Relaxed structures from a DFT study of interstitial O at the coherent twin boundary on (111) in Rh (Fm-3m)

They can include metastable forms and reference structures, such as a clean host or a free molecule. Learned potentials proposed many of the starting structures, and made any amorphous part.

A guest at one site (ORh192), relaxed in r2SCAN:
193
Lattice="8.0634 -4.6554 0 0 9.3109 0 0 0 35.1183" pbc="T T T"
Rh 4.033 -2.328 0.009
Rh 6.721 -2.328 0.009
Rh 0 0 0.008
Rh 2.689 0 0.008
Rh 5.377 0 0.009
Rh 1.344 2.329 0.008
Rh 4.031 2.328 0.009
Rh 6.719 2.327 0.009
Rh 0 4.657 0.009
Rh 2.688 4.657 0.009
Rh 5.375 4.655 0.009
Rh 1.344 6.985 0.009
Rh 5.376 -3.103 2.199
Rh 1.344 -0.775 2.198
Rh 4.033 -0.776 2.199
Rh 6.721 -0.775 2.199
Rh 0.001 1.552 2.198
Rh 2.688 1.552 2.198
Rh 5.376 1.552 2.199
Rh 1.344 3.88 2.199
Rh 4.032 3.88 2.199
Rh 6.72 3.88 2.199
Rh 0 6.208 2.199
Rh 2.688 6.208 2.199
Rh 6.72 -3.879 4.39
Rh 2.688 -1.551 4.39
Rh 5.376 -1.551 4.391
Rh 1.344 0.776 4.39
Rh 4.032 0.777 4.39
Rh 6.72 0.776 4.389
Rh 0.001 3.104 4.39
Rh 2.688 3.104 4.39
Rh 5.376 3.104 4.391
Rh 1.344 5.432 4.391
Rh 4.032 5.432 4.389
Rh 0.001 7.76 4.39
Rh 4.032 -2.327 6.572
Rh 6.72 -2.327 6.572
Rh 0 0 6.572
Rh 2.688 0 6.572
Rh 5.376 0 6.572
Rh 1.344 2.328 6.572
Rh 4.032 2.328 6.572
Rh 6.72 2.328 6.572
Rh 0.001 4.656 6.572
Rh 2.688 4.656 6.572
Rh 5.376 4.656 6.572
Rh 1.344 6.984 6.572
Rh 5.376 -3.103 8.766
Rh 1.344 -0.775 8.766
Rh 4.032 -0.775 8.767
Rh 6.72 -0.775 8.766
Rh 0.001 1.552 8.766
Rh 2.688 1.552 8.766
Rh 5.376 1.552 8.766
Rh 1.344 3.88 8.767
Rh 4.032 3.88 8.766
Rh 6.72 3.88 8.767
Rh 0 6.208 8.766
Rh 2.689 6.208 8.766
Rh 4.032 -2.327 10.961
Rh 6.72 -2.327 10.961
Rh 0 0 10.961
Rh 2.689 0 10.961
Rh 5.376 0 10.961
Rh 1.344 2.328 10.961
Rh 4.033 2.328 10.961
Rh 6.72 2.328 10.961
Rh 0 4.656 10.961
Rh 2.688 4.656 10.961
Rh 5.376 4.656 10.961
Rh 1.344 6.983 10.961
Rh 6.72 -3.879 13.143
Rh 2.688 -1.551 13.143
Rh 5.376 -1.551 13.144
Rh 1.344 0.776 13.142
Rh 4.032 0.776 13.143
Rh 6.72 0.776 13.143
Rh 0.001 3.104 13.143
Rh 2.688 3.104 13.143
Rh 5.376 3.104 13.144
Rh 1.344 5.432 13.144
Rh 4.032 5.432 13.143
Rh 0 7.76 13.143
Rh 5.376 -3.104 15.335
Rh 1.344 -0.775 15.332
Rh 4.033 -0.776 15.334
Rh 6.721 -0.775 15.335
Rh 0.001 1.552 15.332
Rh 2.688 1.552 15.332
Rh 5.376 1.552 15.335
Rh 1.344 3.881 15.334
Rh 4.032 3.88 15.335
Rh 6.719 3.88 15.334
Rh 0 6.208 15.335
Rh 2.689 6.208 15.335
Rh 4.032 -2.328 17.526
Rh 6.725 -2.33 17.522
Rh 0.001 0.001 17.523
Rh 2.687 0.001 17.523
Rh 5.376 0.001 17.526
Rh 1.344 2.327 17.523
Rh 4.027 2.325 17.522
Rh 6.72 2.328 17.526
Rh 0 4.656 17.526
Rh 2.689 4.656 17.526
Rh 5.376 4.656 17.526
Rh 1.344 6.99 17.522
Rh 2.693 -1.551 19.714
Rh 5.387 -1.557 19.707
Rh 1.344 0.776 19.72
Rh 4.035 0.773 19.714
Rh 6.72 0.776 19.721
Rh 0.003 3.108 19.714
Rh 2.686 3.108 19.714
Rh 5.366 3.098 19.707
Rh 8.06 3.104 19.714
Rh 1.344 5.444 19.707
Rh 4.032 5.432 19.721
Rh 6.718 5.428 19.714
Rh 5.385 -3.11 21.914
Rh 1.344 -0.775 21.906
Rh 4.067 -0.795 21.876
Rh 6.73 -0.78 21.914
Rh 5.367 1.546 21.914
Rh 0.001 1.552 21.906
Rh 2.688 1.552 21.906
Rh 1.344 3.92 21.876
Rh 4.022 3.875 21.914
Rh 6.685 3.86 21.876
Rh -0.001 6.219 21.914
Rh 2.689 6.219 21.914
Rh 2.898 -0.121 24.035
Rh 1.344 2.57 24.035
Rh 7.854 4.535 24.035
Rh 6.724 -2.329 24.121
Rh 5.424 -0.012 24.115
Rh 8.051 0.048 24.115
Rh 4.029 2.326 24.121
Rh 6.685 2.293 24.115
Rh 5.328 4.644 24.115
Rh 2.702 4.704 24.115
Rh 4.067 6.948 24.115
Rh 1.344 6.988 24.121
O 1.344 0.776 24.698
Rh 2.692 -1.552 26.345
Rh 5.383 -1.555 26.338
Rh 4.034 0.774 26.345
Rh 6.72 0.776 26.336
Rh 0.002 3.107 26.345
Rh 2.687 3.107 26.345
Rh 5.37 3.1 26.338
Rh 8.061 3.104 26.345
Rh 1.344 5.439 26.338
Rh 4.032 5.432 26.336
Rh 6.718 5.429 26.345
Rh 1.344 0.776 26.617
Rh 6.722 -2.328 28.548
Rh 4.03 2.327 28.548
Rh 1.344 6.986 28.548
Rh 2.717 -0.016 28.606
Rh 5.381 0.001 28.551
Rh 8.062 0.004 28.551
Rh 6.718 2.324 28.551
Rh 1.344 2.361 28.606
Rh 8.035 4.639 28.606
Rh 2.691 4.66 28.551
Rh 5.372 4.656 28.551
Rh 4.034 6.98 28.551
Rh 5.375 -3.104 30.739
Rh 6.72 -0.775 30.739
Rh 5.377 1.552 30.739
Rh 4.032 3.881 30.739
Rh 0 6.207 30.739
Rh 2.689 6.207 30.739
Rh 8.059 -3.1 30.752
Rh 4.043 -0.782 30.756
Rh 2.693 1.555 30.752
Rh 1.344 3.893 30.756
Rh 6.709 3.874 30.756
Rh 1.344 8.53 30.752
Rh 2.69 -1.552 32.936
Rh 5.381 -1.554 32.94
Rh 1.344 0.776 32.939
Rh 4.033 0.775 32.936
Rh 6.72 0.776 32.934
Rh 0.001 3.106 32.936
Rh 2.688 3.106 32.936
Rh 5.371 3.101 32.94
Rh 8.062 3.104 32.936
Rh 1.344 5.437 32.94
Rh 4.032 5.432 32.934
Rh 6.719 5.431 32.936

A guest at one site (ORh192), relaxed in r2SCAN:
193
Lattice="8.0634 -4.6554 0 0 9.3109 0 0 0 35.1183" pbc="T T T"
Rh 4.032 -2.328 0.01
Rh 6.72 -2.327 0.01
Rh 0.001 0.001 0.009
Rh 2.688 0.001 0.009
Rh 5.376 0.001 0.009
Rh 1.345 2.328 0.009
Rh 4.032 2.328 0.009
Rh 6.72 2.328 0.01
Rh 0.001 4.656 0.01
Rh 2.688 4.655 0.009
Rh 5.376 4.656 0.01
Rh 1.345 6.983 0.01
Rh 5.376 -3.103 2.2
Rh 1.345 -0.775 2.2
Rh 4.032 -0.775 2.2
Rh 6.72 -0.776 2.199
Rh 0.001 1.552 2.2
Rh 2.688 1.552 2.198
Rh 5.376 1.552 2.2
Rh 1.345 3.88 2.2
Rh 4.032 3.88 2.2
Rh 6.72 3.88 2.199
Rh 0.001 6.207 2.2
Rh 2.688 6.208 2.199
Rh 6.72 -3.879 4.391
Rh 2.688 -1.552 4.391
Rh 5.376 -1.551 4.391
Rh 1.345 0.776 4.391
Rh 4.032 0.776 4.391
Rh 6.72 0.776 4.391
Rh 0 3.104 4.391
Rh 2.688 3.104 4.391
Rh 5.376 3.104 4.391
Rh 1.345 5.431 4.391
Rh 4.032 5.431 4.391
Rh 0.001 7.759 4.391
Rh 4.032 -2.327 6.573
Rh 6.72 -2.327 6.573
Rh 0 0 6.573
Rh 2.688 0 6.573
Rh 5.376 0 6.573
Rh 1.345 2.328 6.573
Rh 4.032 2.328 6.573
Rh 6.72 2.328 6.573
Rh 0.001 4.656 6.573
Rh 2.688 4.656 6.573
Rh 5.376 4.656 6.573
Rh 1.345 6.983 6.573
Rh 5.376 -3.103 8.767
Rh 1.344 -0.776 8.768
Rh 4.032 -0.776 8.768
Rh 6.72 -0.776 8.767
Rh 0 1.552 8.768
Rh 2.688 1.552 8.768
Rh 5.376 1.552 8.768
Rh 1.344 3.88 8.768
Rh 4.032 3.88 8.768
Rh 6.72 3.88 8.767
Rh 0.001 6.207 8.767
Rh 2.688 6.207 8.767
Rh 4.032 -2.327 10.961
Rh 6.721 -2.328 10.961
Rh 0 0 10.961
Rh 2.688 0 10.962
Rh 5.377 0 10.961
Rh 1.344 2.328 10.962
Rh 4.032 2.328 10.962
Rh 6.72 2.328 10.961
Rh 0.001 4.656 10.961
Rh 2.688 4.656 10.961
Rh 5.376 4.656 10.961
Rh 1.344 6.984 10.961
Rh 6.719 -3.88 13.144
Rh 2.688 -1.55 13.144
Rh 5.377 -1.552 13.144
Rh 1.344 0.776 13.144
Rh 4.033 0.776 13.144
Rh 6.721 0.776 13.144
Rh 0.002 3.103 13.144
Rh 2.688 3.105 13.144
Rh 5.375 3.103 13.144
Rh 1.344 5.433 13.144
Rh 4.032 5.433 13.144
Rh -0.001 7.758 13.144
Rh 5.376 -3.103 15.339
Rh 1.343 -0.776 15.336
Rh 4.034 -0.776 15.336
Rh 6.725 -0.779 15.333
Rh -0.001 1.551 15.336
Rh 2.688 1.552 15.333
Rh 5.377 1.551 15.336
Rh 1.345 3.881 15.336
Rh 4.032 3.881 15.336
Rh 6.715 3.877 15.333
Rh 0.001 6.207 15.339
Rh 2.688 6.213 15.333
Rh 4.033 -2.328 17.533
Rh 6.719 -2.327 17.533
Rh 2.688 -0.005 17.519
Rh 5.385 -0.005 17.517
Rh 1.34 2.331 17.519
Rh 4.037 2.331 17.519
Rh 6.721 2.328 17.533
Rh 0 4.656 17.533
Rh 2.688 4.666 17.517
Rh 5.377 4.656 17.533
Rh 8.055 4.65 17.517
Rh 1.344 6.982 17.533
Rh 2.688 -1.552 19.734
Rh 5.378 -1.555 19.728
Rh 1.317 0.76 19.674
Rh 4.06 0.76 19.674
Rh 6.724 0.776 19.728
Rh 0 3.104 19.734
Rh 2.688 3.135 19.674
Rh 5.376 3.104 19.734
Rh 8.062 3.101 19.728
Rh 1.343 5.435 19.728
Rh 4.034 5.435 19.728
Rh 6.716 5.432 19.728
Rh 2.688 1.552 21.659
Rh 5.376 -3.103 21.937
Rh 8.056 -3.104 21.929
Rh 4.037 -0.782 21.929
Rh 6.717 -0.774 21.936
Rh 5.384 1.551 21.929
Rh 1.341 3.887 21.929
Rh 4.036 3.887 21.929
Rh 6.723 3.882 21.936
Rh 0.001 6.207 21.937
Rh 2.688 6.204 21.936
Rh 1.34 8.529 21.929
O 2.688 1.552 23.567
Rh 6.672 -2.317 24.14
Rh 0.001 0.001 24.137
Rh 5.376 0.001 24.137
Rh 8.031 0.036 24.14
Rh 6.768 2.339 24.14
Rh 2.688 4.655 24.137
Rh 5.409 4.692 24.14
Rh 1.33 6.937 24.14
Rh 4.047 6.937 24.14
Rh 2.688 -0.241 24.236
Rh 1.136 2.448 24.236
Rh 4.241 2.448 24.236
Rh 6.727 -3.87 26.358
Rh 5.364 -1.55 26.358
Rh 8.027 -1.53 26.399
Rh 1.342 0.775 26.37
Rh 4.035 0.775 26.37
Rh 6.713 0.786 26.358
Rh 2.688 3.107 26.37
Rh 5.413 3.125 26.399
Rh 1.34 5.421 26.358
Rh 4.037 5.421 26.358
Rh 2.688 7.716 26.399
Rh 0.012 7.761 26.358
Rh 4.036 -2.331 28.568
Rh 6.716 -2.329 28.568
Rh 0.002 0.001 28.561
Rh 2.688 -0.002 28.563
Rh 5.375 0.001 28.561
Rh 1.343 2.329 28.563
Rh 4.034 2.329 28.563
Rh 6.725 2.327 28.568
Rh -0.001 4.66 28.568
Rh 2.688 4.654 28.561
Rh 5.377 4.66 28.568
Rh 1.341 6.98 28.568
Rh 8.062 -3.103 30.746
Rh 4.033 -0.778 30.746
Rh 6.717 -0.774 30.744
Rh 2.688 1.552 30.74
Rh 5.378 1.553 30.746
Rh 1.343 3.881 30.746
Rh 4.034 3.881 30.746
Rh 6.723 3.882 30.744
Rh 2.688 6.204 30.744
Rh 1.344 8.533 30.746
Rh 5.376 -3.103 30.752
Rh 0.001 6.207 30.752
Rh 6.721 -3.88 32.939
Rh 2.688 -1.551 32.937
Rh 5.377 -1.551 32.939
Rh 1.345 0.777 32.935
Rh 4.032 0.777 32.935
Rh 6.719 0.775 32.939
Rh 0.001 3.104 32.937
Rh 2.688 3.103 32.935
Rh 5.376 3.104 32.937
Rh 1.346 5.431 32.939
Rh 4.031 5.431 32.939
Rh 0 7.76 32.939

A guest at one site (ORh192), relaxed in r2SCAN:
193
Lattice="8.0634 -4.6554 0 0 9.3109 0 0 0 35.1183" pbc="T T T"
Rh 5.376 -3.105 2.164
Rh 1.344 -0.777 2.164
Rh 4.031 -0.776 2.16
Rh 6.719 -0.777 2.16
Rh -0.001 1.552 2.164
Rh 2.686 1.551 2.164
Rh 5.376 1.551 2.16
Rh 1.344 3.878 2.16
Rh 4.032 3.88 2.16
Rh 6.719 3.879 2.164
Rh -0.001 6.208 2.164
Rh 2.686 6.207 2.16
Rh 6.717 -3.879 4.357
Rh 2.689 -1.554 4.351
Rh 5.371 -1.55 4.351
Rh 1.345 0.776 4.357
Rh 4.035 0.778 4.351
Rh 6.719 0.771 4.351
Rh -0.001 3.106 4.351
Rh 2.691 3.105 4.351
Rh 5.373 3.102 4.351
Rh 1.343 5.426 4.351
Rh 4.027 5.433 4.351
Rh -0.001 7.757 4.357
Rh 4.031 -2.328 6.547
Rh 6.701 -2.316 6.519
Rh -0.001 -0.001 6.518
Rh 2.707 0.009 6.519
Rh 5.375 -0.001 6.535
Rh 1.361 2.339 6.519
Rh 4.031 2.327 6.547
Rh 6.717 2.306 6.519
Rh -0.001 4.655 6.547
Rh 2.687 4.655 6.535
Rh 5.356 4.664 6.519
Rh 1.345 6.961 6.519
Rh 1.543 -0.892 8.681
Rh -0.001 1.782 8.681
Rh 6.519 3.763 8.681
Rh 5.38 -3.107 8.768
Rh 4.078 -0.785 8.766
Rh 6.703 -0.731 8.766
Rh 2.682 1.548 8.768
Rh 5.344 1.515 8.766
Rh 1.359 3.924 8.766
Rh 3.984 3.87 8.766
Rh -0.001 6.213 8.768
Rh 2.718 6.171 8.766
O -0.001 -0.001 9.361
Rh 4.035 -2.33 10.988
Rh 6.714 -2.323 10.997
Rh 2.694 0.001 10.997
Rh 5.375 -0.001 10.991
Rh 1.348 2.332 10.997
Rh 4.028 2.325 10.988
Rh 6.717 2.321 10.997
Rh -0.001 4.659 10.988
Rh 2.687 4.655 10.991
Rh 5.369 4.657 10.997
Rh 1.345 6.976 10.997
Rh -0.001 -0.001 11.271
Rh 6.687 -3.862 13.245
Rh 2.686 -1.552 13.18
Rh 5.37 -1.547 13.191
Rh 1.375 0.794 13.245
Rh 4.038 0.777 13.191
Rh 6.717 0.769 13.191
Rh -0.001 3.102 13.18
Rh 2.692 3.108 13.191
Rh 5.376 3.104 13.18
Rh 1.345 5.424 13.191
Rh 4.025 5.432 13.191
Rh -0.001 7.722 13.245
Rh 5.365 -3.098 15.401
Rh 1.347 -0.779 15.398
Rh 4.031 -0.777 15.385
Rh 6.719 -0.776 15.385
Rh -0.001 1.556 15.398
Rh 2.697 1.557 15.401
Rh 5.375 1.551 15.385
Rh 1.343 3.879 15.385
Rh 4.031 3.879 15.385
Rh 6.715 3.877 15.398
Rh -0.001 6.195 15.401
Rh 2.688 6.207 15.385
Rh 4.026 -2.325 17.585
Rh 6.717 -2.328 17.58
Rh -0.001 -0.001 17.583
Rh 2.689 0.001 17.58
Rh 5.375 -0.001 17.579
Rh 1.345 2.328 17.58
Rh 4.036 2.33 17.585
Rh 6.719 2.325 17.58
Rh -0.001 4.649 17.585
Rh 2.687 4.655 17.579
Rh 5.373 4.656 17.58
Rh 1.343 6.981 17.58
Rh 6.719 -3.88 19.771
Rh 2.686 -1.552 19.771
Rh 5.374 -1.552 19.771
Rh 1.344 0.776 19.771
Rh 4.032 0.776 19.771
Rh 6.719 0.774 19.771
Rh -0.001 3.101 19.771
Rh 2.688 3.104 19.771
Rh 5.376 3.104 19.771
Rh 1.343 5.429 19.771
Rh 4.03 5.431 19.771
Rh -0.001 7.758 19.771
Rh 5.375 -3.104 21.961
Rh 1.343 -0.776 21.961
Rh 4.031 -0.776 21.962
Rh 6.719 -0.777 21.962
Rh -0.001 1.551 21.961
Rh 2.687 1.551 21.961
Rh 5.376 1.551 21.962
Rh 1.343 3.878 21.962
Rh 4.032 3.879 21.962
Rh 6.719 3.879 21.961
Rh -0.001 6.206 21.961
Rh 2.687 6.207 21.962
Rh 4.031 -2.328 24.143
Rh 6.719 -2.328 24.143
Rh -0.001 -0.001 24.142
Rh 2.687 -0.001 24.143
Rh 5.375 -0.001 24.143
Rh 1.343 2.327 24.143
Rh 4.031 2.327 24.143
Rh 6.719 2.327 24.143
Rh -0.001 4.655 24.143
Rh 2.687 4.655 24.143
Rh 5.375 4.655 24.143
Rh 1.343 6.983 24.143
Rh 6.719 -3.88 26.336
Rh 2.687 -1.552 26.336
Rh 5.375 -1.553 26.336
Rh 1.343 0.775 26.336
Rh 4.031 0.776 26.336
Rh 6.719 0.776 26.336
Rh -0.001 3.103 26.336
Rh 2.687 3.103 26.336
Rh 5.375 3.103 26.336
Rh 1.343 5.431 26.336
Rh 4.032 5.431 26.336
Rh -0.001 7.759 26.336
Rh 4.031 -2.328 28.53
Rh 6.719 -2.328 28.53
Rh -0.001 -0.001 28.531
Rh 2.687 -0.001 28.53
Rh 5.375 -0.001 28.529
Rh 1.343 2.327 28.53
Rh 4.031 2.327 28.53
Rh 6.719 2.327 28.53
Rh -0.001 4.655 28.53
Rh 2.687 4.655 28.529
Rh 5.375 4.655 28.53
Rh 1.343 6.983 28.53
Rh 5.375 -3.104 30.711
Rh 1.343 -0.776 30.712
Rh 4.031 -0.776 30.711
Rh 6.719 -0.776 30.711
Rh -0.001 1.551 30.712
Rh 2.687 1.551 30.711
Rh 5.375 1.551 30.711
Rh 1.343 3.879 30.711
Rh 4.031 3.879 30.711
Rh 6.719 3.879 30.712
Rh -0.001 6.207 30.711
Rh 2.687 6.207 30.711
Rh 6.719 -3.88 32.902
Rh 2.687 -1.552 32.901
Rh 5.375 -1.552 32.901
Rh 1.343 0.775 32.902
Rh 4.031 0.775 32.901
Rh 6.719 0.775 32.901
Rh -0.001 3.103 32.901
Rh 2.687 3.103 32.901
Rh 5.375 3.103 32.901
Rh 1.343 5.431 32.901
Rh 4.031 5.431 32.901
Rh -0.001 7.758 32.902
Rh 4.03 -2.328 35.09
Rh 6.719 -2.329 35.091
Rh -0.001 -0.001 35.094
Rh 2.687 0 35.091
Rh 5.375 -0.001 35.089
Rh 1.344 2.326 35.091
Rh 4.032 2.328 35.09
Rh 6.72 2.327 35.091
Rh -0.001 4.654 35.09
Rh 2.687 4.655 35.089
Rh 5.375 4.656 35.091
Rh 1.343 6.983 35.091

A guest at one site (ORh192), relaxed in r2SCAN:
193
Lattice="8.0634 -4.6554 0 0 9.3109 0 0 0 35.1183" pbc="T T T"
Rh 5.344 -3.086 2.128
Rh 2.718 1.569 2.128
Rh -0.001 6.171 2.128
Rh 1.343 -0.776 2.156
Rh 4.024 -0.772 2.163
Rh 6.719 -0.785 2.163
Rh -0.001 1.551 2.156
Rh 5.383 1.555 2.163
Rh 1.344 3.87 2.163
Rh 4.039 3.884 2.163
Rh 6.72 3.88 2.156
Rh 2.679 6.211 2.163
Rh 6.513 -3.761 4.292
Rh 1.549 0.894 4.292
Rh -0.001 7.521 4.292
Rh 2.686 -1.552 4.381
Rh 5.343 -1.517 4.373
Rh 6.705 0.73 4.373
Rh 4.078 0.786 4.373
Rh -0.001 3.102 4.381
Rh 2.72 3.138 4.373
Rh 5.376 3.104 4.381
Rh 1.358 5.385 4.373
Rh 3.984 5.441 4.373
O -0.001 0 4.973
Rh 4.029 -2.327 6.578
Rh 6.715 -2.321 6.588
Rh 2.695 0 6.588
Rh 5.375 0 6.573
Rh 1.347 2.334 6.588
Rh 4.034 2.329 6.578
Rh 6.715 2.32 6.588
Rh -0.001 4.652 6.578
Rh 2.687 4.655 6.573
Rh 5.367 4.655 6.588
Rh 1.347 6.976 6.588
Rh -0.001 0 6.88
Rh 5.379 -3.106 8.787
Rh 4.039 -0.772 8.789
Rh 6.711 -0.771 8.789
Rh 2.683 1.549 8.787
Rh 5.375 1.542 8.789
Rh 1.351 3.884 8.789
Rh 4.023 3.883 8.789
Rh -0.001 6.211 8.787
Rh 2.688 6.198 8.789
Rh 1.386 -0.801 8.855
Rh -0.001 1.601 8.855
Rh 6.676 3.854 8.855
Rh 4.032 -2.328 10.99
Rh 6.713 -2.324 11.005
Rh -0.001 0 11.009
Rh 2.694 0.003 11.005
Rh 5.375 0 10.995
Rh 1.35 2.331 11.005
Rh 4.031 2.327 10.99
Rh 6.719 2.32 11.005
Rh -0.001 4.655 10.99
Rh 2.687 4.655 10.995
Rh 5.368 4.658 11.005
Rh 1.344 6.975 11.005
Rh 6.717 -3.879 13.183
Rh 2.689 -1.554 13.183
Rh 5.373 -1.551 13.182
Rh 1.345 0.776 13.183
Rh 4.033 0.777 13.182
Rh 6.719 0.773 13.182
Rh -0.001 3.106 13.183
Rh 2.689 3.104 13.182
Rh 5.373 3.102 13.183
Rh 1.343 5.429 13.182
Rh 4.029 5.432 13.182
Rh -0.001 7.757 13.183
Rh 5.374 -3.104 15.374
Rh 1.344 -0.776 15.373
Rh 4.03 -0.775 15.375
Rh 6.718 -0.778 15.375
Rh -0.001 1.552 15.373
Rh 2.688 1.552 15.374
Rh 5.376 1.551 15.375
Rh 1.344 3.878 15.375
Rh 4.032 3.88 15.375
Rh 6.719 3.879 15.373
Rh -0.001 6.206 15.374
Rh 2.686 6.207 15.375
Rh 4.031 -2.328 17.564
Rh 6.719 -2.328 17.564
Rh -0.001 0 17.563
Rh 2.687 0 17.564
Rh 5.375 0 17.565
Rh 1.344 2.327 17.564
Rh 4.032 2.328 17.564
Rh 6.719 2.327 17.564
Rh -0.001 4.654 17.564
Rh 2.687 4.655 17.565
Rh 5.375 4.655 17.564
Rh 1.343 6.983 17.564
Rh 6.719 -3.88 19.753
Rh 2.687 -1.552 19.755
Rh 5.375 -1.552 19.755
Rh 1.344 0.776 19.753
Rh 4.031 0.775 19.755
Rh 6.719 0.775 19.755
Rh -0.001 3.103 19.755
Rh 2.687 3.103 19.755
Rh 5.375 3.103 19.755
Rh 1.343 5.431 19.755
Rh 4.031 5.431 19.755
Rh -0.001 7.758 19.753
Rh 5.375 -3.104 21.946
Rh 1.343 -0.776 21.946
Rh 4.031 -0.776 21.946
Rh 6.719 -0.776 21.946
Rh -0.001 1.551 21.946
Rh 2.687 1.551 21.946
Rh 5.375 1.551 21.946
Rh 1.343 3.879 21.946
Rh 4.031 3.879 21.946
Rh 6.719 3.879 21.946
Rh -0.001 6.207 21.946
Rh 2.687 6.207 21.946
Rh 4.031 -2.328 24.128
Rh 6.719 -2.328 24.128
Rh -0.001 0 24.128
Rh 2.687 0 24.128
Rh 5.375 0 24.128
Rh 1.343 2.327 24.128
Rh 4.031 2.327 24.128
Rh 6.719 2.327 24.128
Rh -0.001 4.655 24.128
Rh 2.687 4.655 24.128
Rh 5.375 4.655 24.128
Rh 1.343 6.983 24.128
Rh 6.719 -3.88 26.323
Rh 2.687 -1.552 26.323
Rh 5.375 -1.552 26.323
Rh 1.343 0.775 26.323
Rh 4.031 0.775 26.323
Rh 6.719 0.775 26.323
Rh -0.001 3.103 26.323
Rh 2.687 3.103 26.323
Rh 5.375 3.103 26.323
Rh 1.344 5.431 26.323
Rh 4.031 5.431 26.323
Rh -0.001 7.759 26.323
Rh 4.031 -2.328 28.518
Rh 6.719 -2.328 28.517
Rh -0.001 0 28.518
Rh 2.687 0 28.517
Rh 5.375 0 28.518
Rh 1.343 2.327 28.517
Rh 4.031 2.327 28.518
Rh 6.719 2.327 28.517
Rh -0.001 4.655 28.518
Rh 2.687 4.655 28.518
Rh 5.375 4.655 28.517
Rh 1.343 6.983 28.517
Rh 5.374 -3.104 30.701
Rh 1.343 -0.776 30.699
Rh 4.031 -0.776 30.701
Rh 6.718 -0.777 30.701
Rh -0.001 1.551 30.699
Rh 2.688 1.552 30.701
Rh 5.376 1.551 30.701
Rh 1.344 3.879 30.701
Rh 4.031 3.88 30.701
Rh 6.719 3.879 30.699
Rh -0.001 6.206 30.701
Rh 2.687 6.206 30.701
Rh 6.72 -3.881 32.891
Rh 5.375 -1.552 32.894
Rh 2.682 -1.549 32.89
Rh 1.342 0.775 32.891
Rh 4.031 0.775 32.894
Rh 6.719 0.775 32.894
Rh -0.001 3.097 32.89
Rh 2.687 3.104 32.894
Rh 5.38 3.106 32.89
Rh 1.344 5.431 32.894
Rh 4.031 5.431 32.894
Rh -0.001 7.76 32.891
Rh 4.021 -2.323 35.075
Rh 6.715 -2.328 35.082
Rh -0.001 0 35.088
Rh 2.69 0.003 35.082
Rh 5.375 0 35.088
Rh 1.347 2.328 35.082
Rh 4.041 2.333 35.075
Rh 6.721 2.324 35.082
Rh -0.001 4.644 35.075
Rh 2.687 4.655 35.088
Rh 5.373 4.658 35.082
Rh 1.342 6.979 35.082
